Relaxed crystal structures

V3GaH2 (Ama2), relaxed in r2SCAN:
{"group": "Ama2", "cell": {"a": 4.912, "b": 6.931, "c": 6.923}, "sites": [["V", "4a", 0, 0, 0], ["V", "4b", 0.25, 0.1226, 0.3511], ["V", "4b", 0.25, 0.3657, 0.1117], ["Ga", "4b", 0.25, 0.2474, 0.7386], ["H", "4a", 0, 0, 0.4884], ["H", "4b", 0.25, 0.3765, 0.3645]]}

V2GaN (P63/mmc), relaxed in r2SCAN:
{"group": "P6_3/mmc", "cell": {"a": 2.885, "c": 12.808}, "sites": [["V", "4f", "1/3", "2/3", 0.0858], ["Ga", "2d", "1/3", "2/3", 0.75], ["N", "2a", 0, 0, 0]]}

V4WGaC4 (P-6m2), relaxed in r2SCAN:
{"group": "P-6m2", "cell": {"a": 2.928, "c": 13.917}, "sites": [["W", "1a", 0, 0, 0], ["C", "2h", "1/3", "2/3", 0.097], ["V", "2i", "2/3", "1/3", 0.187], ["C", "2g", 0, 0, 0.2728], ["V", "2h", "1/3", "2/3", 0.3487], ["Ga", "1f", "2/3", "1/3", 0.5]]}

V4WGaC4 (P-6m2), no spin, relaxed in r2SCAN:
{"group": "P-6m2", "cell": {"a": 2.918, "c": 14.131}, "sites": [["W", "1a", 0, 0, 0], ["C", "2h", "1/3", "2/3", 0.0983], ["V", "2g", 0, 0, 0.1929], ["C", "2i", "2/3", "1/3", 0.2755], ["V", "2h", "1/3", "2/3", 0.3502], ["Ga", "1b", 0, 0, 0.5]]}

V4ReGaC4 (P-6m2), relaxed in r2SCAN:
{"group": "P-6m2", "cell": {"a": 2.901, "c": 14.134}, "sites": [["Re", "1a", 0, 0, 0], ["C", "2h", "1/3", "2/3", 0.0949], ["V", "2g", 0, 0, 0.1932], ["C", "2i", "2/3", "1/3", 0.2748], ["V", "2h", "1/3", "2/3", 0.3498], ["Ga", "1b", 0, 0, 0.5]]}

VCrGaC (P63mc), relaxed in r2SCAN:
{"group": "P6_3mc", "cell": {"a": 2.907, "c": 12.788}, "sites": [["V", "2b", "1/3", "2/3", 0.088], ["Cr", "2b", "1/3", "2/3", 0.416], ["Ga", "2b", "1/3", "2/3", 0.7521], ["C", "2a", 0, 0, 0.0015]]}

V3Mo2GaC4 (P-6m2), relaxed in r2SCAN:
{"group": "P-6m2", "cell": {"a": 2.948, "c": 14.029}, "sites": [["V", "1a", 0, 0, 0], ["C", "2h", "1/3", "2/3", 0.087], ["V", "2i", "2/3", "1/3", 0.1691], ["C", "2g", 0, 0, 0.2571], ["Mo", "2h", "1/3", "2/3", 0.3441], ["Ga", "1f", "2/3", "1/3", 0.5]]}

V3Mo2GaC4 (P-6m2), no spin, relaxed in r2SCAN:
{"group": "P-6m2", "cell": {"a": 2.937, "c": 14.271}, "sites": [["V", "1a", 0, 0, 0], ["C", "2h", "1/3", "2/3", 0.0856], ["V", "2i", "2/3", "1/3", 0.1599], ["C", "2g", 0, 0, 0.2576], ["Mo", "2i", "2/3", "1/3", 0.3477], ["Ga", "1d", "1/3", "2/3", 0.5]]}

V4WGaC4 (P-6m2), relaxed in r2SCAN:
{"group": "P-6m2", "cell": {"a": 2.918, "c": 14.131}, "sites": [["W", "1a", 0, 0, 0], ["C", "2h", "1/3", "2/3", 0.0983], ["V", "2g", 0, 0, 0.1929], ["C", "2i", "2/3", "1/3", 0.2755], ["V", "2h", "1/3", "2/3", 0.3502], ["Ga", "1b", 0, 0, 0.5]]}

V3Mo2GaC4 (P63/mmc), relaxed in r2SCAN:
{"group": "P6_3/mmc", "cell": {"a": 2.928, "c": 28.826}, "sites": [["V", "2a", 0, 0, 0], ["C", "4f", "1/3", "2/3", 0.0445], ["Mo", "4e", 0, 0, 0.0939], ["C", "4f", "1/3", "2/3", 0.1402], ["V", "4f", "2/3", "1/3", 0.1773], ["Ga", "2b", 0, 0, 0.25]]}

V4MoGaC4 (P-6m2), no spin, relaxed in r2SCAN:
{"group": "P-6m2", "cell": {"a": 2.917, "c": 14.118}, "sites": [["Mo", "1a", 0, 0, 0], ["C", "2h", "1/3", "2/3", 0.0981], ["V", "2g", 0, 0, 0.1924], ["C", "2i", "2/3", "1/3", 0.2751], ["V", "2h", "1/3", "2/3", 0.3502], ["Ga", "1b", 0, 0, 0.5]]}
